Relaxed crystal structures

YRu3Si2 (Cccm), relaxed in r2SCAN+rVV10:
{"group": "Cccm", "cell": {"a": 5.556, "b": 9.541, "c": 7.113}, "sites": [["Y", "4c", 0, 0, 0], ["Ru", "4b", 0, 0.5, 0.25], ["Ru", "8k", 0.25, 0.25, 0.22], ["Si", "8l", 0.9523, 0.3281, 0]]}

YTc4Si2 (Cmmm), relaxed in r2SCAN+rVV10:
{"group": "Cmmm", "cell": {"a": 4.083, "b": 13.636, "c": 4.069}, "sites": [["Y", "2a", 0, 0, 0], ["Tc", "4i", 0, 0.3045, 0], ["Tc", "4j", 0, 0.1902, 0.5], ["Si", "4j", 0, 0.4113, 0.5]]}

Y2Tc3Si (P63/mmc), relaxed in r2SCAN+rVV10:
{"group": "P6_3/mmc", "cell": {"a": 5.309, "c": 8.742}, "sites": [["Y", "4f", "1/3", "2/3", 0.0665], ["Tc", "6h", 0.8295, 0.659, 0.25], ["Si", "2a", 0, 0, 0]]}

YTc2Si2 (I4/mmm), relaxed in r2SCAN+rVV10:
{"group": "I4/mmm", "cell": {"a": 4.087, "c": 10.142}, "sites": [["Y", "2a", 0, 0, 0], ["Tc", "4d", 0, 0.5, 0.25], ["Si", "4e", 0, 0, 0.3777]]}

YTc3Si2 (Cccm), relaxed in r2SCAN+rVV10:
{"group": "Cccm", "cell": {"a": 5.612, "b": 9.436, "c": 7.352}, "sites": [["Y", "4c", 0, 0, 0], ["Tc", "4b", 0, 0.5, 0.25], ["Tc", "8k", 0.25, 0.25, 0.2162], ["Si", "8l", 0.9462, 0.3262, 0]]}

YTc3Si2 (Amm2), no spin, relaxed in r2SCAN+rVV10:
{"group": "Amm2", "cell": {"a": 7.323, "b": 5.345, "c": 9.964}, "sites": [["Y", "2a", 0, 0, 0], ["Y", "2b", 0.5, 0, 0.0037], ["Tc", "4c", 0.2103, 0, 0.4912], ["Tc", "8f", 0.2771, 0.2334, 0.7521], ["Si", "2a", 0, 0, 0.3019], ["Si", "2a", 0, 0, 0.6804], ["Si", "2b", 0.5, 0, 0.3669], ["Si", "2b", 0.5, 0, 0.6158]]}

YTc6Si2 (I4/mmm), relaxed in r2SCAN+rVV10:
{"group": "I4/mmm", "cell": {"a": 3.974, "c": 17.813}, "sites": [["Y", "2a", 0, 0, 0], ["Tc", "8g", 0, 0.5, 0.1496], ["Tc", "4e", 0, 0, 0.2408], ["Si", "4e", 0, 0, 0.4322]]}

YRe4Si2 (Cmmm), relaxed in r2SCAN+rVV10:
{"group": "Cmmm", "cell": {"a": 4.1, "b": 13.828, "c": 4.055}, "sites": [["Y", "2a", 0, 0, 0], ["Re", "4i", 0, 0.3054, 0], ["Re", "4j", 0, 0.1876, 0.5], ["Si", "4j", 0, 0.4129, 0.5]]}

YRe2Si2 (I4/mmm), relaxed in r2SCAN:
{"group": "I4/mmm", "cell": {"a": 4.054, "c": 10.359}, "sites": [["Y", "2a", 0, 0, 0], ["Re", "4d", 0, 0.5, 0.25], ["Si", "4e", 0, 0, 0.3812]]}

YTc2Si (Cmcm), relaxed in r2SCAN+rVV10:
{"group": "Cmcm", "cell": {"a": 4.105, "b": 17.235, "c": 4.126}, "sites": [["Y", "4c", 0, 0.3246, 0.25], ["Tc", "4c", 0, 0.5426, 0.25], ["Tc", "4c", 0, 0.9552, 0.25], ["Si", "4c", 0, 0.1339, 0.25]]}

YTc3Si (P4/nmm), relaxed in r2SCAN+rVV10:
{"group": "P4/nmm", "origin": 2, "cell": {"a": 3.974, "c": 10.825}, "sites": [["Y", "2c", 0.25, 0.25, 0.1159], ["Tc", "2c", 0.25, 0.25, 0.4869], ["Tc", "4f", 0.75, 0.25, 0.334], ["Si", "2c", 0.25, 0.25, 0.8115]]}

YMo2Si (Cmcm), relaxed in r2SCAN:
{"group": "Cmcm", "cell": {"a": 4.432, "b": 15.717, "c": 4.469}, "sites": [["Y", "4c", 0, 0.3218, 0.25], ["Mo", "4c", 0, 0.5445, 0.25], ["Mo", "4c", 0, 0.9535, 0.25], ["Si", "4c", 0, 0.1284, 0.25]]}

YTc4Si (Cmcm), relaxed in r2SCAN+rVV10:
{"group": "Cmcm", "cell": {"a": 4.017, "b": 24.832, "c": 4.024}, "sites": [["Y", "4c", 0, 0.1989, 0.25], ["Tc", "4c", 0, 0.0408, 0.25], ["Tc", "4c", 0, 0.464, 0.25], ["Tc", "4c", 0, 0.6053, 0.25], ["Tc", "4c", 0, 0.8952, 0.25], ["Si", "4c", 0, 0.3319, 0.25]]}

YTc3Si2 (Cmcm), relaxed in r2SCAN+rVV10:
{"group": "Cmcm", "cell": {"a": 4.069, "b": 23.828, "c": 4.079}, "sites": [["Y", "4c", 0, 0.3603, 0.25], ["Tc", "4c", 0, 0.5312, 0.25], ["Tc", "4c", 0, 0.9662, 0.25], ["Tc", "4c", 0, 0.75, 0.25], ["Si", "4c", 0, 0.0926, 0.25], ["Si", "4c", 0, 0.1949, 0.25]]}

YTc5Si (Amm2), relaxed in r2SCAN:
{"group": "Amm2", "cell": {"a": 4.069, "b": 4.099, "c": 14.119}, "sites": [["Y", "2a", 0, 0, 0], ["Tc", "2a", 0, 0, 0.3149], ["Tc", "2a", 0, 0, 0.7057], ["Tc", "2b", 0.5, 0, 0.2002], ["Tc", "2b", 0.5, 0, 0.8227], ["Tc", "2b", 0.5, 0, 0.6019], ["Si", "2b", 0.5, 0, 0.4268]]}

YTc4Si2 (Cmmm), relaxed in PBEsol:
{"group": "Cmmm", "cell": {"a": 4.044, "b": 13.731, "c": 4.026}, "sites": [["Y", "2a", 0, 0, 0], ["Tc", "4i", 0, 0.3053, 0], ["Tc", "4j", 0, 0.1888, 0.5], ["Si", "4j", 0, 0.4122, 0.5]]}

Y2Os3Si (P63/mmc), relaxed in r2SCAN:
{"group": "P6_3/mmc", "cell": {"a": 5.415, "c": 8.293}, "sites": [["Y", "4f", "1/3", "2/3", 0.0666], ["Os", "6h", 0.829, 0.658, 0.25], ["Si", "2a", 0, 0, 0]]}

Y2Ir3Si (R-3m), relaxed in r2SCAN+rVV10:
{"group": "R-3m", "cell": {"a": 5.518, "c": 11.73}, "sites": [["Y", "6c", 0, 0, 0.3743], ["Ir", "9d", 0.5, 0, 0.5], ["Si", "3a", 0, 0, 0]]}
